Relaxed structures: Fm-3m AgBr(100) on I4/mmm Ba2ZrO4(001)

1 cell of AgBr(100) on 1 of Ba2ZrO4(001), with [01-1] along [010]; the film is strained by +3.0% and +3.0% in the plane and −2.5% along its normal. The learned potential PET-MAD placed the film on the substrate, for up to three pairs of terminations. DFT then relaxed up to 6 Å on each side of the interface, with the rest of the substrate held and the rest of the film rigid, and the same atoms of each slab alone.

The interface (8 Ag, 6 Ba, 8 Br, 12 O and 3 Zr atoms), relaxed in r2SCAN+rVV10:
37
Lattice="4.1816 0 0 0 4.1816 0 0 0 53.76" pbc="T T F"
O 4.17 0.004 6.839
Ba 2.094 2.093 6.957
Zr 4.179 0.002 8.904
O 4.175 2.093 8.909
O 2.086 4.179 8.907
Ba 2.088 2.091 10.912
O 4.176 0.008 11.054
O 2.091 2.091 13.517
Ba 0 0 13.653
O 2.091 0 15.635
O 0 2.091 15.635
Zr 2.091 2.091 15.635
Ba 0 0 17.618
O 2.091 2.091 17.754
O 0.009 4.177 20.232
Ba 2.094 2.087 20.367
O 0.005 2.086 22.342
O 2.098 4.176 22.342
Zr 0.004 4.178 22.353
Ba 2.088 2.087 24.312
O 0.019 4.175 24.448
Ag 0.017 4.176 26.8
Br 2.145 2.081 27.392
Br 4.178 4.171 29.942
Ag 1.963 2.087 30.124
Br 2.294 2.059 32.81
Ag 0.203 4.15 32.81
Ag 2.294 2.059 35.607
Br 0.203 4.15 35.607
Br 2.294 2.059 38.405
Ag 0.203 4.15 38.405
Ag 2.294 2.059 41.202
Br 0.203 4.15 41.202
Br 2.3 2.071 43.948
Ag 0.218 4.163 44.111
Ag 2.3 2.071 46.683
Br 0.203 4.162 46.916

The strained slab of Fm-3m AgBr(100) alone (8 Ag and 8 Br atoms), relaxed in r2SCAN+rVV10:
16
Lattice="4.1816 0 0 0 4.1816 0 0 0 33.6" pbc="T T F"
Br 2.323 2.69 6.904
Ag 0.228 0.997 7.393
Ag 2.342 1.991 9.66
Br 0.248 4.08 9.868
Br 2.326 2.052 12.601
Ag 0.235 4.143 12.601
Ag 2.326 2.052 15.399
Br 0.235 4.143 15.399
Br 2.326 2.052 18.196
Ag 0.235 4.143 18.196
Ag 2.326 2.052 20.994
Br 0.235 4.143 20.994
Br 2.333 2.064 23.74
Ag 0.25 4.157 23.902
Ag 2.332 2.064 26.474
Br 0.235 4.155 26.707
